Relaxed structures from a DFT study of an interstitial N2 molecule in amorphous In-Ga oxide (In:Ga = 1:1)

They can include metastable forms and reference structures, such as a clean host or a free molecule. Learned potentials proposed many of the starting structures, and made any amorphous part.

A periodic cell (Ga36In36N2O108), relaxed in r2SCAN:
182
Lattice="13.2129 0 0 0 13.2129 0 0 0 13.2129" pbc="T T T"
O 11.808 11.616 0.048
O 2.749 7.859 0.128
O 1.949 10.991 0.137
O 5.799 0.254 0.16
O 12.811 3.401 0.223
Ga 13.159 5.175 0.196
In 8.141 8.378 0.177
O 8.91 12.158 0.277
In 4.681 2.104 0.504
Ga 12.614 0.02 0.587
O 2.769 0.916 0.637
O 6.311 3.649 0.575
O 11.155 1.169 0.829
O 10.012 7.577 0.823
Ga 2.856 6.229 0.953
In 13.14 10.217 0.993
In 10.012 5.503 1.198
O 6.682 7.233 1.194
In 3.066 9.565 1.251
N 6.28 10.962 1.259
O 1.21 5.647 1.499
Ga 2.353 12.494 1.527
N 6.406 9.942 1.633
Ga 6.833 0.267 1.689
O 8.311 1.469 1.666
O 3.5 3.491 1.651
O 8.918 9.708 1.834
O 4.468 5.989 1.886
O 0.481 12.19 1.89
Ga 9.168 11.509 1.953
O 0.171 1.411 2.066
In 11.855 2.821 2.064
O 3.721 11.422 2.184
O 8.326 5.116 2.331
In 2.024 2.289 2.407
In 7.384 3.277 2.386
Ga 10.243 8.576 2.412
O 1.282 9.29 2.381
O 5.632 1.431 2.545
O 11.465 4.838 2.508
Ga 5.503 7.441 2.615
O 11.755 9.57 2.591
O 4.28 8.761 2.742
O 7.689 12.373 2.924
O 10.454 12.289 3.021
Ga 4.174 4.372 3.176
O 2.459 0.373 3.333
Ga 1.073 5.311 3.321
O 0.625 3.55 3.554
O 9.901 7.246 3.588
In 9.286 0.759 3.666
O 5.939 4.206 3.666
In 0.286 0.213 3.76
O 10.888 2.105 3.785
In 4.569 10.559 3.838
O 2.839 5.481 3.894
In 8.109 6.192 4.101
O 0.035 6.564 4.107
In 4.405 0.91 4.183
In 0.591 8.613 4.174
O 8.328 2.664 4.265
O 3.441 2.803 4.25
O 6.292 7.17 4.252
In 11.282 10.767 4.307
O 6.436 9.858 4.417
In 11.319 5.959 4.491
O 9.342 10.422 4.875
In 7.452 11.571 5.042
O 12.774 12.003 4.995
O 9.519 4.987 5.15
O 5.204 12.399 5.072
Ga 10.183 3.175 5.167
O 11.985 8.915 5.226
O 2.289 7.662 5.258
In 6.752 3.418 5.438
O 8.566 0.004 5.52
O 0.234 1.4 5.524
Ga 0.317 3.227 5.474
O 11.906 4.158 5.589
Ga 6.484 8.509 5.706
O 3.94 10.214 5.735
Ga 2.737 5.93 5.788
O 1.167 10.026 5.812
O 5.168 2.084 6.02
O 8.298 7.843 5.98
Ga 3.556 3.201 6.105
O 1.822 4.176 6.059
O 4.384 4.939 6.272
O 7.199 5.289 6.345
Ga 2.653 9.094 6.302
Ga 9.053 9.493 6.402
Ga 0.783 11.692 6.403
O 10.367 1.896 6.576
Ga 4.22 11.825 6.721
O 2.426 12.582 6.688
O 11.159 6.681 6.79
O 7.419 10.257 6.854
O 7.554 2.272 7
Ga 11.878 8.402 6.985
O 5.427 7.752 7.092
Ga 8.927 0.731 7.223
Ga 5.686 5.901 7.243
In 9.043 6.255 7.175
In 12.216 1.099 7.32
O 10.507 9.609 7.536
Ga 5.983 1.254 7.622
O 2.403 6.122 7.624
O 13.14 3.057 7.667
O 4.533 0.154 7.847
O 2.988 2.51 7.777
In 11.774 4.676 7.767
O 13.013 12.387 7.762
O 9.755 4.498 7.991
Ga 2.77 0.665 8.081
O 2.845 8.72 8.052
O 4.849 10.792 8.133
O 10.261 12.833 8.148
O 7.279 13.102 8.081
O 13.187 8.548 8.227
In 1.705 4.165 8.359
Ga 1.455 7.429 8.466
In 8.052 3.486 8.604
Ga 4.592 9.031 8.637
Ga 10.361 11.086 8.735
O 0.146 5.625 8.792
In 6.827 11.091 8.801
O 6.218 5.087 8.88
O 8.308 6.99 9.026
O 8.989 1.67 9.096
O 6.156 2.223 9.302
O 8.776 10.535 9.497
O 1.859 0.374 9.598
O 12.191 1.086 9.591
O 6.242 9.091 9.614
Ga 10.416 0.878 9.918
O 3.148 4.739 9.929
In 0.075 12.474 9.897
In 4.953 3.715 10.106
O 11.59 10.974 10.131
In 7.476 0.655 10.267
Ga 7.461 5.894 10.326
O 1.335 7.519 10.317
In 8.384 8.659 10.363
In 12.965 9.147 10.432
O 1.084 10.728 10.353
O 8.529 4.278 10.49
O 3.786 9.106 10.455
O 11.771 4.372 10.557
Ga 12.876 5.951 10.566
O 11.73 7.402 10.628
O 6.445 12.167 10.679
O 1.376 2.825 10.957
O 9.514 12.966 11.059
Ga 10.169 4.028 11.329
In 3.102 7.224 11.342
O 10.541 2.179 11.434
Ga 5.539 9.1 11.44
In 2.818 10.792 11.395
O 3.693 12.683 11.436
In 12.648 2.418 11.511
O 6.278 4.728 11.464
In 2.361 1.032 11.616
Ga 2.447 4.173 11.588
O 8.094 6.918 11.726
O 5.174 7.287 11.737
O 3.913 2.684 11.781
O 0.943 5.415 11.855
O 9.9 9.123 11.896
O 7.716 1.82 11.978
O 7.237 9.567 12.014
In 10.212 11.182 11.979
O 0.255 0.476 12.128
Ga 5.328 12.175 12.129
Ga 7.553 3.596 12.305
Ga 11.221 7.813 12.442
O 4.677 10.441 12.524
O 3.475 5.361 12.627
O 12.708 8.908 12.624
In 9.403 0.982 12.987
O 9.258 4.121 12.976
O 11.6 5.995 12.966
In 5.663 5.822 13.185

A periodic cell (Ga36In36N2O108), relaxed in HSE06:
182
Lattice="13.2129 0 0 0 13.2129 0 0 0 13.2129" pbc="T T T"
O 11.806 11.625 0.048
O 5.807 0.274 0.148
O 12.79 3.407 0.247
Ga 13.175 5.167 0.196
O 2.737 7.85 0.192
In 8.135 8.371 0.162
O 1.964 10.954 0.182
O 8.922 12.146 0.282
In 4.673 2.105 0.496
Ga 12.612 0.024 0.589
O 2.776 0.903 0.65
O 6.307 3.634 0.573
O 11.154 1.175 0.826
O 9.982 7.567 0.822
Ga 2.868 6.186 0.944
In 13.103 10.23 1.017
In 10.029 5.495 1.177
O 6.683 7.218 1.163
N 6.219 10.984 1.3
In 2.985 9.524 1.361
O 1.229 5.619 1.501
Ga 2.357 12.482 1.533
N 6.361 9.946 1.586
Ga 6.825 0.269 1.688
O 8.303 1.462 1.669
O 3.493 3.48 1.652
O 8.869 9.694 1.835
O 4.482 5.966 1.86
O 0.484 12.199 1.879
Ga 9.143 11.493 1.961
O 0.169 1.411 2.09
In 11.852 2.809 2.073
O 3.67 11.379 2.241
O 8.343 5.084 2.3
In 2.026 2.276 2.397
In 7.379 3.267 2.377
Ga 10.2 8.573 2.409
O 1.206 9.291 2.438
O 5.616 1.417 2.538
O 11.436 4.814 2.515
Ga 5.508 7.418 2.577
O 11.685 9.596 2.563
O 4.303 8.746 2.767
O 7.669 12.366 2.922
O 10.421 12.285 3.026
Ga 4.181 4.348 3.175
O 2.466 0.383 3.338
Ga 1.099 5.305 3.325
O 0.648 3.548 3.547
O 9.907 7.231 3.584
In 9.276 0.757 3.658
O 5.944 4.183 3.664
In 0.315 0.208 3.765
O 10.867 2.102 3.777
O 2.865 5.478 3.89
In 4.594 10.549 3.857
In 8.147 6.143 4.056
O 0.047 6.546 4.11
In 4.414 0.911 4.178
O 6.352 7.134 4.183
In 0.598 8.589 4.24
O 8.321 2.665 4.255
O 3.457 2.793 4.25
In 11.284 10.769 4.288
In 11.329 5.938 4.458
O 6.431 9.846 4.487
O 9.354 10.41 4.85
O 12.832 11.951 4.943
O 9.531 4.979 5.141
In 7.474 11.569 5.053
O 5.203 12.405 5.06
Ga 10.186 3.164 5.161
O 11.985 8.921 5.223
O 2.318 7.662 5.256
In 6.766 3.413 5.434
O 8.568 0.016 5.507
O 0.208 1.4 5.511
Ga 0.323 3.222 5.454
O 11.912 4.155 5.567
Ga 6.49 8.402 5.64
O 3.868 10.265 5.714
Ga 2.744 5.925 5.788
O 1.133 9.968 5.917
O 5.184 2.098 6.019
O 1.825 4.173 6.032
O 8.3 7.869 6
Ga 3.563 3.2 6.097
O 4.373 4.941 6.296
O 7.21 5.275 6.345
Ga 2.671 9.083 6.321
Ga 9.056 9.52 6.401
Ga 0.786 11.676 6.399
O 10.371 1.894 6.579
Ga 4.217 11.846 6.706
O 2.415 12.578 6.695
O 11.163 6.69 6.776
O 7.522 10.404 6.888
O 7.564 2.285 7.001
O 5.447 7.723 7.035
Ga 11.882 8.412 6.986
Ga 8.929 0.722 7.218
Ga 5.7 5.89 7.244
In 9.048 6.273 7.166
In 12.223 1.126 7.322
O 10.515 9.617 7.528
Ga 5.985 1.27 7.625
O 13.131 3.077 7.647
O 2.334 6.114 7.603
O 2.947 2.494 7.731
In 11.787 4.71 7.715
O 13.003 12.408 7.728
O 4.527 0.174 7.824
O 9.779 4.529 7.985
Ga 2.762 0.664 8.075
O 2.884 8.675 8.057
O 4.879 10.811 8.098
O 7.282 13.138 8.087
O 10.24 12.819 8.162
In 1.695 4.161 8.325
O 13.175 8.522 8.25
Ga 1.452 7.426 8.488
In 8.095 3.485 8.58
Ga 4.571 9.098 8.687
Ga 10.352 11.072 8.744
O 0.126 5.596 8.822
In 6.85 11.119 8.797
O 6.228 5.101 8.887
O 8.329 7.003 9.016
O 9.01 1.675 9.099
O 6.161 2.24 9.296
O 8.779 10.521 9.518
O 1.852 0.381 9.594
O 12.193 1.064 9.581
O 6.223 9.118 9.617
In 0.084 12.462 9.848
Ga 10.423 0.845 9.911
O 3.146 4.658 9.877
In 4.97 3.717 10.113
O 11.601 10.968 10.119
In 7.489 0.691 10.255
Ga 7.483 5.887 10.294
O 1.355 7.535 10.33
In 8.382 8.658 10.365
In 12.975 9.151 10.45
O 1.081 10.743 10.394
O 8.528 4.272 10.461
O 3.763 9.163 10.48
O 11.769 4.357 10.636
Ga 12.85 5.925 10.585
O 6.445 12.22 10.645
O 11.755 7.406 10.662
O 1.362 2.817 11.02
O 9.524 12.952 11.067
Ga 10.146 3.98 11.313
O 10.549 2.15 11.434
In 3.082 7.309 11.397
Ga 5.544 9.142 11.447
In 2.811 10.824 11.449
O 3.671 12.712 11.443
O 6.289 4.732 11.467
In 2.343 1.045 11.621
In 12.639 2.412 11.553
Ga 2.45 4.183 11.554
O 8.058 6.933 11.694
O 3.919 2.692 11.783
O 5.137 7.343 11.764
O 0.944 5.413 11.851
O 9.909 9.123 11.902
O 7.747 1.827 11.974
O 7.252 9.566 12.01
In 10.223 11.175 11.982
Ga 5.33 12.225 12.09
O 0.258 0.493 12.155
Ga 7.546 3.593 12.322
Ga 11.236 7.829 12.462
O 4.713 10.505 12.486
O 3.475 5.385 12.584
O 12.709 8.936 12.639
In 9.408 0.955 12.989
O 9.25 4.143 12.951
O 11.639 6.04 13.027
In 5.661 5.844 13.145
